Relaxed structures from a DFT study of the intrinsic stacking fault on (111) in a random zinc-blende Cd0.5Mg0.5Te alloy

They can include metastable forms and reference structures, such as a clean host or a free molecule. Learned potentials proposed many of the starting structures, and made any amorphous part.

The alloy (36 Cd, 36 Mg and 72 Te atoms), relaxed in r2SCAN:
144
Lattice="13.8125 -7.9747 0 0 15.9493 0 2.3021 1.3291 22.5667" pbc="T T T"
Cd 9.21 -2.657 0.491
Cd 13.814 -2.651 0.482
Mg 2.291 1.312 0.468
Cd 6.892 1.322 0.462
Mg 11.523 1.345 0.475
Cd 4.613 5.325 0.466
Cd 9.227 5.32 0.463
Mg 13.813 5.325 0.461
Mg 2.311 9.314 0.475
Cd 6.91 9.297 0.484
Mg 11.522 9.285 0.496
Mg 4.591 13.302 0.47
Te 9.239 -2.685 3.333
Te 13.788 -2.674 3.327
Te 2.267 1.348 3.267
Te 6.902 1.321 3.298
Te 11.51 1.297 3.273
Te 4.644 5.34 3.301
Te 13.772 5.337 3.261
Te 9.209 5.355 3.305
Te 2.342 9.325 3.272
Te 6.913 9.302 3.33
Te 11.504 9.302 3.298
Te 4.604 13.254 3.269
Mg 13.796 -5.325 4.23
Mg 11.512 -1.326 4.244
Cd 4.587 2.662 4.244
Cd 9.218 2.672 4.239
Cd 13.818 2.662 4.217
Cd 2.303 6.651 4.231
Mg 11.508 6.659 4.232
Mg 4.619 10.629 4.247
Mg 9.213 10.616 4.241
Cd 2.298 14.618 4.219
Cd 6.905 -1.352 4.257
Mg 6.919 6.658 4.257
Te 13.805 -5.33 7.031
Te 11.48 -1.346 7.044
Te 11.478 6.627 7.032
Te 4.643 10.647 7.049
Te 9.171 10.642 7.046
Te 6.9 -1.333 7.104
Te 4.628 2.678 7.087
Te 9.178 2.684 7.083
Te 13.817 2.655 7.058
Te 2.333 6.631 7.072
Te 6.909 6.654 7.064
Te 2.333 14.602 7.059
Mg 9.2 -2.668 7.987
Cd 13.808 -2.661 8.004
Cd 2.305 1.328 8.011
Mg 6.906 1.323 7.981
Cd 11.497 1.325 8.005
Mg 4.626 5.323 8.001
Mg 9.196 5.328 8.004
Cd 13.807 5.329 8.01
Cd 2.323 9.309 8.014
Mg 6.907 9.297 8.006
Cd 11.49 9.297 8.008
Mg 4.611 13.279 8.005
Te 9.204 -2.699 10.791
Te 13.841 -2.654 10.843
Te 6.911 1.33 10.786
Te 11.515 1.332 10.842
Te 4.615 5.356 10.806
Te 9.204 5.364 10.81
Te 6.898 9.303 10.817
Te 11.474 9.285 10.848
Te 4.565 13.265 10.811
Te 2.302 1.299 10.85
Te 13.808 5.358 10.851
Te 2.332 9.292 10.856
Cd 6.895 -1.341 11.744
Mg 9.187 10.623 11.745
Cd 13.799 -5.328 11.783
Cd 11.498 -1.346 11.772
Cd 4.61 2.677 11.757
Cd 9.201 2.685 11.77
Cd 13.829 2.674 11.781
Mg 2.317 6.642 11.754
Mg 11.5 6.643 11.769
Mg 6.907 6.658 11.753
Mg 4.618 10.632 11.755
Mg 2.31 14.609 11.774
Te 9.229 10.639 14.547
Te 13.782 -5.344 14.624
Te 11.508 -1.36 14.607
Te 6.898 -1.33 14.579
Te 4.638 2.678 14.594
Te 9.213 2.706 14.609
Te 13.816 2.696 14.621
Te 6.883 6.636 14.56
Te 11.54 6.631 14.572
Te 2.337 6.657 14.554
Te 4.571 10.611 14.559
Te 2.27 14.603 14.576
Mg 11.5 -4 15.527
Cd 4.58 0 15.532
Cd 9.207 0.019 15.526
Cd 13.827 0.001 15.512
Cd 2.296 3.988 15.52
Mg 6.913 4.008 15.529
Mg 11.515 3.999 15.529
Mg 4.613 7.976 15.511
Cd 9.211 7.967 15.516
Mg 13.812 7.96 15.539
Cd 6.896 11.94 15.513
Mg 2.319 11.966 15.52
Te 11.499 -4.032 18.322
Te 6.946 3.974 18.328
Te 11.517 4.032 18.329
Te 4.637 7.987 18.311
Te 13.81 7.97 18.345
Te 2.273 11.987 18.319
Te 4.594 0.036 18.374
Te 9.175 0.019 18.365
Te 13.818 -0.007 18.35
Te 2.309 3.947 18.358
Te 9.213 7.973 18.366
Te 6.892 11.928 18.351
Cd 9.207 -2.665 19.283
Cd 13.804 -2.681 19.287
Mg 2.281 1.312 19.3
Mg 6.893 1.344 19.289
Cd 11.508 1.35 19.279
Cd 4.62 5.316 19.275
Mg 9.214 5.32 19.259
Mg 13.809 5.327 19.282
Cd 2.322 9.313 19.288
Mg 6.918 9.289 19.276
Mg 11.514 9.286 19.273
Cd 4.594 13.299 19.298
Te 13.813 -2.699 22.123
Te 9.18 -2.638 22.121
Te 2.296 1.325 22.105
Te 6.868 1.314 22.089
Te 11.545 1.348 22.118
Te 4.607 5.284 22.114
Te 9.22 5.318 22.057
Te 13.852 5.302 22.083
Te 2.313 9.338 22.129
Te 6.882 9.326 22.073
Te 11.543 9.326 22.074
Te 4.6 13.296 22.144

The alloy (36 Cd, 36 Mg and 72 Te atoms), relaxed in r2SCAN:
144
Lattice="13.8125 -7.9747 0 0 15.9493 0 -2.3021 1.3291 22.5664" pbc="T T T"
Cd 9.21 -2.655 0.49
Mg 4.583 -2.647 0.473
Mg 2.287 1.309 0.471
Cd 6.888 1.326 0.463
Mg 11.525 1.345 0.472
Cd 0.002 5.322 0.482
Cd 4.605 5.326 0.466
Cd 9.228 5.321 0.462
Mg 2.306 9.311 0.474
Cd 6.906 9.301 0.485
Mg 11.523 9.285 0.496
Mg 0 13.297 0.463
Te 11.512 -6.647 3.298
Te 9.243 -2.682 3.331
Te 2.262 1.343 3.27
Te 6.898 1.326 3.298
Te 11.52 1.297 3.27
Te -0.02 5.3 3.326
Te 4.632 5.341 3.302
Te 9.213 5.355 3.304
Te 2.337 9.319 3.271
Te 6.909 9.306 3.331
Te -0.036 13.308 3.263
Te 4.593 13.256 3.272
Cd 6.904 -1.351 4.238
Mg 11.515 -1.325 4.241
Mg -0.015 2.653 4.245
Cd 4.583 2.664 4.244
Cd 9.222 2.668 4.226
Mg 6.917 6.656 4.235
Mg 11.51 6.659 4.23
Cd 0.007 10.636 4.234
Mg 4.611 10.628 4.244
Mg 9.216 10.616 4.226
Cd 2.293 14.617 4.243
Cd 2.299 6.653 4.255
Te 11.544 -1.344 7.04
Te 0.027 2.678 7.048
Te 6.877 6.626 7.036
Te 11.543 6.628 7.029
Te 4.569 10.644 7.045
Te 9.207 10.618 7.031
Te 6.875 -1.351 7.079
Te 4.567 2.681 7.086
Te 9.217 2.654 7.067
Te 2.303 6.655 7.103
Te 0.038 10.649 7.077
Te 2.297 14.621 7.09
Cd 11.525 -6.651 8.003
Cd 9.218 -2.663 8.003
Mg 2.292 1.325 7.981
Cd 6.891 1.331 8.003
Cd 11.532 1.323 8.02
Mg 0.009 5.314 7.998
Mg 4.597 5.325 8.008
Cd 9.212 5.331 8.012
Mg 2.308 9.302 8.013
Cd 6.889 9.299 8.004
Mg 0.003 13.292 8
Mg 4.586 13.279 7.992
Te 9.241 -2.654 10.843
Te 2.306 1.329 10.785
Te 6.91 1.333 10.842
Te 0.009 5.353 10.802
Te 4.602 5.363 10.814
Te 2.296 9.304 10.824
Te 6.871 9.286 10.846
Te 11.514 9.273 10.842
Te -0.038 13.267 10.807
Te 4.597 13.25 10.795
Te 11.54 1.314 10.86
Te 9.208 5.359 10.851
Mg 4.585 10.623 11.749
Cd 2.29 14.609 11.746
Cd 6.896 -1.346 11.768
Mg 11.527 -1.336 11.759
Cd 0.006 2.677 11.758
Cd 4.596 2.684 11.771
Cd 9.225 2.674 11.781
Mg 6.898 6.644 11.768
Mg 11.521 6.637 11.773
Mg 2.302 6.656 11.751
Mg 0.014 10.634 11.754
Cd 9.197 10.619 11.778
Te 4.626 10.639 14.55
Te 6.904 -1.361 14.605
Te 11.545 -1.318 14.558
Te 0.033 2.678 14.594
Te 4.607 2.705 14.61
Te 9.211 2.697 14.621
Te 2.278 6.635 14.558
Te 6.936 6.63 14.572
Te 11.478 6.63 14.575
Te -0.034 10.612 14.558
Te 9.178 10.605 14.62
Te 2.293 14.619 14.581
Cd 11.503 -3.988 15.52
Cd 4.603 0.018 15.527
Cd 9.221 0.002 15.511
Mg 2.309 4.008 15.529
Mg 6.91 3.999 15.53
Mg 11.526 3.992 15.519
Mg 0.01 7.977 15.51
Cd 4.606 7.965 15.516
Mg 9.207 7.96 15.538
Cd 2.292 11.94 15.514
Mg 6.897 11.95 15.527
Cd -0.024 15.949 15.532
Te 9.214 -0.007 18.349
Te 2.344 3.973 18.328
Te 6.913 4.033 18.33
Te 11.483 4.012 18.317
Te 0.036 7.986 18.31
Te 9.207 7.971 18.345
Te 6.896 11.918 18.322
Te 11.519 -4.028 18.358
Te -0.008 0.036 18.375
Te 4.573 0.019 18.366
Te 4.61 7.973 18.366
Te 2.29 11.928 18.352
Cd 9.201 -2.68 19.287
Mg 2.29 1.344 19.29
Cd 11.531 1.338 19.284
Cd 6.905 1.351 19.281
Cd 0.017 5.315 19.273
Mg 4.611 5.321 19.261
Mg 9.206 5.327 19.281
Mg 2.315 9.289 19.276
Mg 6.911 9.287 19.275
Mg 11.49 9.285 19.299
Cd -0.009 13.298 19.297
Cd 4.604 13.285 19.285
Te 9.208 -2.699 22.123
Te 4.572 -2.634 22.124
Te 2.261 1.314 22.09
Te 6.938 1.351 22.119
Te 11.52 1.36 22.124
Te 0 5.28 22.112
Te 4.612 5.323 22.059
Te 9.247 5.303 22.081
Te 2.275 9.326 22.073
Te 6.936 9.329 22.077
Te 11.502 9.297 22.104
Te -0.007 13.293 22.142

The alloy (36 Cd, 36 Mg and 72 Te atoms), relaxed in r2SCAN:
144
Lattice="13.8125 -7.9747 0 0 15.9493 0 0 -2.6582 22.5656" pbc="T T T"
Mg 11.523 -6.665 0.496
Cd 9.209 -2.657 0.495
Mg 4.587 -2.65 0.476
Mg 2.291 1.31 0.466
Cd 6.888 1.324 0.456
Mg 11.524 1.344 0.469
Cd 0.003 5.323 0.485
Cd 4.609 5.322 0.467
Cd 9.227 5.32 0.467
Mg 2.311 9.311 0.472
Cd 6.907 9.298 0.486
Mg 0.001 13.298 0.467
Te 11.509 -6.645 3.298
Te 4.599 -2.696 3.276
Te 9.24 -2.68 3.338
Te 13.792 -2.671 3.33
Te 2.269 1.349 3.264
Te 6.896 1.326 3.289
Te 11.513 1.299 3.265
Te 4.638 5.337 3.303
Te 13.777 5.338 3.268
Te 9.21 5.355 3.309
Te 2.342 9.322 3.269
Te 6.91 9.304 3.332
Mg 9.216 -5.332 4.234
Mg 13.8 -5.322 4.233
Cd 2.298 -1.326 4.234
Cd 6.903 -1.345 4.246
Mg 11.515 -1.322 4.24
Cd 9.217 2.668 4.226
Cd 2.304 6.653 4.245
Mg 6.915 6.655 4.247
Mg 11.509 6.66 4.231
Cd 0.006 10.636 4.218
Cd 4.586 2.662 4.253
Mg 4.614 10.627 4.256
Te 9.178 -5.341 7.038
Te 11.515 -1.332 7.04
Te 0.03 2.639 7.032
Te 11.506 6.634 7.032
Te 2.331 -1.307 7.077
Te 6.873 -1.308 7.089
Te 9.178 2.638 7.068
Te 4.599 2.666 7.1
Te 2.337 6.662 7.09
Te 6.87 6.659 7.05
Te 0.034 10.613 7.058
Te 4.603 10.632 7.061
Cd 11.512 -6.648 8.002
Mg 4.602 -2.671 7.98
Cd 9.199 -2.666 7.996
Mg 2.306 1.335 8.003
Mg 6.889 1.335 8.009
Cd 11.515 1.331 8.019
Cd 0.01 5.309 8.012
Mg 4.61 5.314 8.014
Cd 9.19 5.315 8.011
Mg 2.32 9.307 8.003
Mg 6.893 9.301 7.985
Cd 0.01 13.289 8.005
Te 11.54 -6.639 10.841
Te 4.607 -2.66 10.784
Te 9.213 -2.656 10.836
Te 2.309 1.367 10.806
Te 6.902 1.375 10.814
Te 4.599 5.316 10.824
Te 2.266 9.281 10.808
Te 6.899 9.266 10.787
Te 0 13.262 10.847
Te 11.509 1.369 10.858
Te 0.028 5.3 10.854
Te 9.172 5.301 10.852
Mg 6.886 6.639 11.749
Cd 4.594 10.621 11.747
Cd 9.196 -5.332 11.767
Cd 2.307 -1.312 11.758
Cd 6.899 -1.307 11.767
Cd 11.527 -1.317 11.781
Mg 0.014 2.653 11.759
Mg 4.604 2.669 11.754
Mg 9.199 2.657 11.769
Mg 2.314 6.646 11.751
Cd 11.499 6.636 11.782
Mg 0.011 10.625 11.774
Te 6.927 6.653 14.549
Te 9.206 -5.35 14.603
Te 2.336 -1.31 14.594
Te 6.911 -1.284 14.606
Te 11.513 -1.294 14.621
Te 4.58 2.648 14.56
Te 9.238 2.643 14.572
Te 13.78 2.641 14.576
Te 0.034 2.668 14.557
Te 2.267 6.624 14.556
Te 11.48 6.618 14.623
Te 4.596 10.631 14.582
Cd 13.807 -7.976 15.521
Cd 6.906 -3.97 15.526
Cd 11.523 -3.987 15.513
Mg 4.612 0.019 15.527
Mg 9.212 0.011 15.528
Mg 2.311 3.99 15.509
Cd 6.909 3.979 15.515
Mg 11.51 3.972 15.539
Mg 0.015 7.978 15.519
Cd 4.592 7.952 15.513
Mg 9.199 7.962 15.528
Cd 2.278 11.961 15.532
Te 4.645 -0.013 18.326
Te 9.216 0.046 18.328
Te 13.784 0.026 18.317
Te 2.337 4.001 18.309
Te 11.508 3.985 18.345
Te 9.198 7.932 18.323
Te 6.874 -3.967 18.365
Te 11.516 -3.994 18.351
Te 0.007 -0.039 18.359
Te 6.912 3.988 18.364
Te 4.591 7.942 18.351
Te 2.292 11.999 18.374
Cd 11.503 -6.666 19.289
Mg 4.591 -2.643 19.287
Cd 9.206 -2.636 19.279
Cd 2.32 1.33 19.272
Mg 6.913 1.334 19.257
Mg 11.507 1.342 19.282
Cd 0.021 5.327 19.284
Mg 4.616 5.303 19.275
Mg 9.212 5.301 19.275
Mg 13.791 5.3 19.3
Cd 2.292 9.312 19.298
Cd 6.905 9.299 19.285
Te 11.51 -6.686 22.126
Te 4.564 -2.678 22.086
Te 9.24 -2.64 22.117
Te 2.303 1.294 22.11
Te 6.917 1.333 22.055
Te 11.55 1.316 22.083
Te 0.011 5.347 22.125
Te 4.58 5.335 22.072
Te 9.239 5.339 22.077
Te 13.805 5.309 22.105
Te 2.296 9.306 22.144
Te 6.875 9.325 22.124

The alloy (36 Cd, 36 Mg and 72 Te atoms), relaxed in r2SCAN:
144
Lattice="13.8125 -7.9747 0 0 15.9493 0 -2.3021 1.3291 22.5656" pbc="T T T"
Cd 9.212 -2.656 0.491
Mg 2.29 1.307 0.47
Cd 6.891 1.322 0.465
Mg 11.525 1.347 0.467
Cd 0.005 5.323 0.48
Cd 4.61 5.319 0.469
Cd 9.227 5.319 0.46
Mg 2.31 9.31 0.475
Cd 6.909 9.297 0.486
Mg 11.524 9.287 0.491
Mg 0.001 13.297 0.46
Mg 4.588 13.298 0.473
Te 11.509 -6.643 3.293
Te 9.241 -2.682 3.332
Te 2.265 1.342 3.271
Te 6.898 1.321 3.3
Te 11.513 1.304 3.265
Te -0.02 5.303 3.325
Te 4.637 5.334 3.304
Te 9.207 5.354 3.302
Te 2.34 9.321 3.273
Te 6.911 9.304 3.332
Te 4.599 13.249 3.272
Te -0.036 13.31 3.26
Cd 6.904 -1.353 4.245
Mg 11.516 -1.321 4.225
Mg -0.015 2.652 4.228
Cd 4.584 2.659 4.248
Cd 9.218 2.669 4.229
Cd 2.303 6.653 4.242
Mg 6.915 6.657 4.239
Mg 11.507 6.66 4.211
Cd 0.005 10.636 4.218
Mg 4.615 10.624 4.249
Mg 9.216 10.617 4.227
Cd 2.298 14.614 4.23
Te 11.515 -1.316 7.02
Te 0.031 2.676 7.026
Te 6.865 6.63 7.04
Te 11.507 6.653 7.005
Te 9.176 10.645 7.029
Te 6.871 -1.353 7.085
Te 4.599 2.655 7.092
Te 9.178 2.679 7.068
Te 2.342 6.634 7.084
Te 4.605 10.621 7.052
Te 0.035 10.65 7.056
Te 2.333 14.595 7.072
Cd 11.508 -3.992 7.985
Cd 0.006 0.002 7.985
Mg 4.6 0.007 7.988
Cd 9.198 -0.002 7.999
Mg 2.306 3.987 7.993
Mg 6.889 3.997 7.993
Cd 11.515 3.992 7.999
Cd 0.013 7.975 8.01
Mg 4.613 7.986 8.013
Cd 9.191 7.97 7.99
Mg 6.893 11.947 7.99
Mg 2.325 11.953 8.001
Te 11.497 -3.96 10.826
Te 4.598 0.008 10.791
Te 9.235 -0.008 10.841
Te 2.299 4.029 10.793
Te 6.911 4.027 10.794
Te 11.547 4.008 10.842
Te 9.202 7.938 10.833
Te 4.605 7.973 10.822
Te 2.302 11.918 10.805
Te 6.872 11.936 10.789
Te -0.034 15.939 10.825
Te 0.005 7.976 10.857
Mg 4.596 10.619 11.748
Cd 2.295 14.604 11.75
Cd 6.902 -1.338 11.759
Mg 11.523 -1.325 11.762
Cd 0.002 2.668 11.76
Cd 4.605 2.675 11.764
Cd 9.212 2.674 11.77
Mg 11.501 6.647 11.77
Mg 2.31 6.658 11.757
Mg 6.893 6.655 11.762
Mg 0.006 10.628 11.757
Cd 9.194 10.621 11.767
Te 6.906 -1.358 14.599
Te 11.542 -1.318 14.563
Te 0.031 2.673 14.598
Te 4.611 2.698 14.604
Te 9.207 2.696 14.612
Te 2.284 6.634 14.566
Te 6.933 6.635 14.568
Te 11.476 6.635 14.576
Te -0.033 10.612 14.564
Te 4.625 10.637 14.551
Te 9.179 10.61 14.61
Te 2.294 14.615 14.588
Cd 11.504 -3.989 15.522
Cd 4.605 0.014 15.53
Cd 9.219 0.005 15.514
Mg 2.312 4.002 15.521
Mg 6.909 4.001 15.519
Mg 11.522 3.994 15.508
Mg 0.011 7.975 15.506
Cd 4.608 7.967 15.526
Mg 9.205 7.966 15.53
Cd 2.293 11.937 15.521
Mg 6.898 11.952 15.517
Cd -0.023 15.945 15.539
Te 2.343 3.971 18.322
Te 6.913 4.035 18.321
Te 11.48 4.013 18.309
Te 0.035 7.986 18.308
Te 9.205 7.974 18.338
Te 6.896 11.92 18.314
Te 11.517 -4.027 18.359
Te -0.01 0.035 18.379
Te 4.573 0.019 18.367
Te 9.213 -0.004 18.351
Te 4.61 7.973 18.373
Te 2.289 11.926 18.357
Cd 9.199 -2.678 19.284
Mg 2.289 1.344 19.29
Cd 11.533 1.341 19.282
Cd 6.903 1.355 19.278
Cd 0.019 5.315 19.271
Mg 4.61 5.317 19.257
Mg 9.204 5.33 19.274
Mg 2.312 9.287 19.28
Mg 6.912 9.29 19.273
Mg 11.488 9.286 19.298
Cd -0.013 13.295 19.297
Cd 4.605 13.284 19.284
Te 9.21 -2.697 22.12
Te 4.576 -2.638 22.122
Te 2.264 1.31 22.09
Te 6.94 1.349 22.117
Te 11.522 1.361 22.123
Te 0.003 5.278 22.11
Te 4.614 5.316 22.056
Te 9.248 5.305 22.075
Te 2.278 9.321 22.077
Te 6.939 9.328 22.074
Te 11.504 9.297 22.103
Te -0.005 13.291 22.143

The alloy (36 Cd, 36 Mg and 72 Te atoms), relaxed in r2SCAN:
144
Lattice="13.8125 -7.9747 0 0 15.9493 0 0 -2.6582 22.566" pbc="T T T"
Mg 11.523 -6.663 0.494
Mg 4.587 -2.651 0.472
Cd 9.211 -2.655 0.49
Mg 2.29 1.309 0.468
Cd 6.889 1.324 0.462
Mg 11.523 1.348 0.468
Cd 0.003 5.325 0.479
Cd 4.609 5.321 0.467
Cd 9.228 5.321 0.458
Mg 2.31 9.311 0.478
Cd 6.909 9.298 0.49
Mg 0 13.299 0.459
Te 11.511 -6.646 3.296
Te 4.599 -2.703 3.271
Te 9.242 -2.682 3.332
Te 13.79 -2.673 3.324
Te 2.268 1.343 3.268
Te 6.896 1.32 3.297
Te 11.511 1.301 3.265
Te 4.638 5.333 3.302
Te 13.777 5.336 3.259
Te 9.211 5.356 3.3
Te 2.342 9.317 3.276
Te 6.912 9.301 3.336
Mg 9.218 -5.332 4.226
Mg 13.801 -5.323 4.226
Cd 6.903 -1.353 4.242
Cd 2.299 -1.334 4.227
Mg 11.515 -1.322 4.23
Cd 9.215 2.67 4.223
Cd 2.302 6.646 4.241
Mg 6.916 6.651 4.24
Mg 11.511 6.658 4.218
Cd 0.005 10.635 4.212
Cd 4.585 2.66 4.251
Mg 4.616 10.623 4.253
Te 9.179 -5.299 7.027
Te 11.514 -1.314 7.026
Te 0.036 2.679 7.023
Te 6.866 6.621 7.04
Te 11.511 6.652 7.016
Te 0.033 10.654 7.049
Te 2.335 -1.348 7.069
Te 6.868 -1.35 7.082
Te 4.599 2.66 7.095
Te 9.17 2.684 7.061
Te 2.339 6.627 7.083
Te 4.605 10.623 7.057
Mg 6.894 -3.997 7.987
Cd 11.513 -3.99 7.988
Cd 0.009 0.005 7.99
Mg 4.601 0.01 7.992
Cd 9.196 0.002 7.992
Mg 2.306 3.985 8.012
Mg 6.887 3.994 8.016
Cd 11.511 3.988 7.999
Cd 0.014 7.98 8.004
Mg 4.611 7.982 7.999
Cd 9.19 7.972 7.979
Mg 2.322 11.959 7.99
Te 13.8 -7.944 10.831
Te 6.9 -3.982 10.788
Te 11.538 -3.997 10.829
Te 4.601 0.042 10.794
Te 9.215 0.037 10.833
Te 2.306 3.987 10.818
Te 6.901 3.983 10.825
Te 11.508 3.952 10.841
Te 4.601 7.935 10.803
Te 0.037 7.994 10.847
Te 9.174 7.951 10.818
Te 2.27 11.949 10.792
Mg 2.308 6.633 11.749
Mg 6.89 6.629 11.747
Cd 4.593 10.62 11.749
Cd 9.205 -5.319 11.762
Cd 2.305 -1.328 11.754
Cd 6.9 -1.317 11.767
Cd 11.52 -1.321 11.775
Mg 0.017 2.669 11.758
Mg 4.602 2.673 11.757
Mg 9.194 2.676 11.768
Cd 11.503 6.633 11.771
Mg 0 10.638 11.771
Te 9.209 -5.342 14.601
Te 2.333 -1.317 14.593
Te 6.91 -1.292 14.607
Te 11.512 -1.294 14.617
Te 4.584 2.647 14.565
Te 9.234 2.649 14.574
Te 13.78 2.647 14.575
Te 0.033 2.67 14.56
Te 2.271 6.622 14.557
Te 11.482 6.623 14.615
Te 6.927 6.65 14.551
Te 4.595 10.629 14.587
Cd 13.809 -7.976 15.519
Cd 6.906 -3.976 15.533
Cd 11.524 -3.984 15.519
Mg 4.611 0.014 15.52
Mg 9.21 0.012 15.518
Mg 2.313 3.988 15.507
Cd 6.907 3.981 15.527
Mg 11.508 3.978 15.532
Cd 4.594 7.95 15.518
Mg 0.016 7.98 15.506
Mg 9.2 7.966 15.517
Cd 2.279 11.958 15.541
Te 4.645 -0.017 18.321
Te 9.215 0.045 18.32
Te 13.784 0.025 18.307
Te 2.337 3.999 18.309
Te 11.508 3.985 18.34
Te 9.198 7.931 18.314
Te 6.875 -3.971 18.369
Te 11.517 -3.993 18.354
Te 0.008 -0.04 18.357
Te 6.911 3.985 18.374
Te 4.591 7.938 18.355
Te 2.292 11.996 18.38
Cd 11.502 -6.669 19.284
Mg 4.591 -2.644 19.289
Cd 9.206 -2.634 19.278
Cd 2.321 1.327 19.27
Mg 6.912 1.329 19.256
Mg 11.507 1.34 19.273
Cd 0.023 5.329 19.283
Mg 4.615 5.3 19.281
Mg 9.214 5.302 19.273
Mg 13.79 5.299 19.298
Cd 2.29 9.307 19.297
Cd 6.907 9.294 19.285
Te 11.511 -6.685 22.121
Te 4.565 -2.676 22.089
Te 9.24 -2.637 22.116
Te 2.303 1.293 22.11
Te 6.916 1.331 22.055
Te 11.55 1.317 22.074
Te 4.58 5.336 22.077
Te 9.24 5.343 22.074
Te 13.806 5.312 22.103
Te 0.011 5.351 22.125
Te 2.296 9.304 22.143
Te 6.877 9.324 22.123

The alloy (36 Cd, 36 Mg and 72 Te atoms), relaxed in r2SCAN:
144
Lattice="13.8125 -7.9747 0 0 15.9493 0 2.3021 1.3291 22.566" pbc="T T T"
Cd 9.21 -2.656 0.491
Cd 13.815 -2.652 0.482
Mg 2.289 1.308 0.467
Cd 6.888 1.321 0.465
Mg 11.524 1.347 0.469
Cd 4.61 5.319 0.47
Cd 9.226 5.319 0.459
Mg 13.811 5.323 0.46
Mg 2.309 9.31 0.477
Cd 6.907 9.296 0.485
Mg 11.522 9.287 0.491
Mg 4.587 13.297 0.47
Te 9.241 -2.682 3.333
Te 13.794 -2.673 3.326
Te 2.268 1.344 3.267
Te 6.898 1.318 3.3
Te 11.516 1.303 3.267
Te 4.642 5.333 3.306
Te 13.774 5.337 3.26
Te 9.211 5.356 3.301
Te 2.342 9.32 3.275
Te 6.911 9.303 3.33
Te 11.509 9.308 3.292
Te 4.6 13.248 3.268
Mg 13.8 -5.325 4.228
Cd 6.902 -1.356 4.247
Mg 11.516 -1.322 4.226
Cd 9.218 2.669 4.222
Cd 13.821 2.663 4.221
Cd 2.306 6.649 4.24
Mg 6.919 6.658 4.241
Mg 11.508 6.664 4.215
Mg 4.617 10.626 4.25
Mg 9.215 10.616 4.225
Cd 2.298 14.616 4.221
Cd 4.585 2.657 4.251
Te 13.844 -5.304 7.027
Te 11.514 -1.319 7.022
Te 6.87 6.632 7.043
Te 11.505 6.66 7.011
Te 9.17 10.643 7.026
Te 6.865 -1.358 7.088
Te 4.596 2.654 7.096
Te 9.175 2.68 7.06
Te 13.849 2.68 7.06
Te 2.343 6.629 7.082
Te 4.604 10.623 7.053
Te 2.333 14.598 7.061
Cd 11.507 -3.996 7.976
Mg 4.596 0.005 7.994
Cd 9.195 -0.002 7.987
Cd 13.826 0.001 8.001
Mg 2.303 3.984 8
Mg 6.888 3.997 7.99
Cd 11.512 3.994 7.989
Mg 4.612 7.986 8.006
Cd 9.19 7.973 8.006
Cd 13.822 7.974 7.993
Mg 6.89 11.945 8.003
Mg 2.326 11.959 8
Te 11.478 -4.012 10.816
Te 4.566 -0.01 10.797
Te 9.202 0.006 10.827
Te 13.842 -0.006 10.842
Te 2.288 4.018 10.802
Te 6.902 4.031 10.79
Te 11.519 4.026 10.829
Te 13.812 7.94 10.836
Te 4.609 7.979 10.813
Te 6.899 11.917 10.806
Te 2.343 11.981 10.804
Te 9.204 7.969 10.854
Cd 13.808 -5.326 11.771
Cd 6.885 -1.346 11.75
Cd 11.514 -1.337 11.769
Cd 4.602 2.664 11.752
Cd 9.204 2.679 11.771
Cd 13.832 2.675 11.77
Mg 2.324 6.649 11.751
Mg 6.898 6.658 11.758
Mg 11.503 6.662 11.769
Mg 4.602 10.622 11.751
Mg 9.192 10.622 11.75
Mg 2.3 14.615 11.765
Te 13.787 -5.339 14.613
Te 11.513 -1.356 14.608
Te 6.895 -1.334 14.589
Te 4.635 2.672 14.591
Te 9.214 2.7 14.612
Te 13.817 2.697 14.613
Te 6.884 6.635 14.567
Te 11.538 6.637 14.575
Te 2.337 6.658 14.554
Te 4.57 10.61 14.558
Te 9.229 10.639 14.554
Te 2.269 14.607 14.57
Mg 11.505 -3.997 15.519
Cd 4.579 -0.003 15.537
Cd 9.208 0.014 15.531
Cd 13.83 0.006 15.515
Cd 2.299 3.989 15.52
Mg 6.912 4.003 15.522
Mg 11.515 4.001 15.519
Mg 4.613 7.976 15.507
Cd 9.209 7.968 15.526
Mg 13.813 7.966 15.531
Cd 6.894 11.937 15.52
Mg 2.317 11.969 15.509
Te 11.502 -4.031 18.316
Te 6.946 3.972 18.323
Te 11.519 4.034 18.322
Te 4.639 7.987 18.308
Te 13.812 7.974 18.338
Te 2.274 11.988 18.31
Te 4.594 0.036 18.378
Te 9.178 0.018 18.368
Te 13.82 -0.003 18.351
Te 2.311 3.949 18.357
Te 9.214 7.973 18.373
Te 6.894 11.925 18.356
Cd 9.211 -2.667 19.283
Cd 13.805 -2.678 19.284
Mg 2.28 1.313 19.297
Mg 6.894 1.344 19.289
Cd 11.509 1.354 19.279
Cd 4.624 5.317 19.272
Mg 9.215 5.316 19.257
Mg 13.81 5.33 19.274
Cd 2.326 9.317 19.285
Mg 6.917 9.287 19.281
Mg 11.517 9.289 19.272
Cd 4.593 13.296 19.297
Te 13.812 -2.697 22.12
Te 9.179 -2.639 22.121
Te 2.294 1.323 22.102
Te 6.866 1.31 22.089
Te 11.542 1.349 22.118
Te 4.606 5.28 22.111
Te 9.217 5.316 22.056
Te 13.851 5.304 22.075
Te 2.313 9.336 22.126
Te 6.88 9.32 22.077
Te 11.541 9.327 22.073
Te 4.597 13.291 22.143
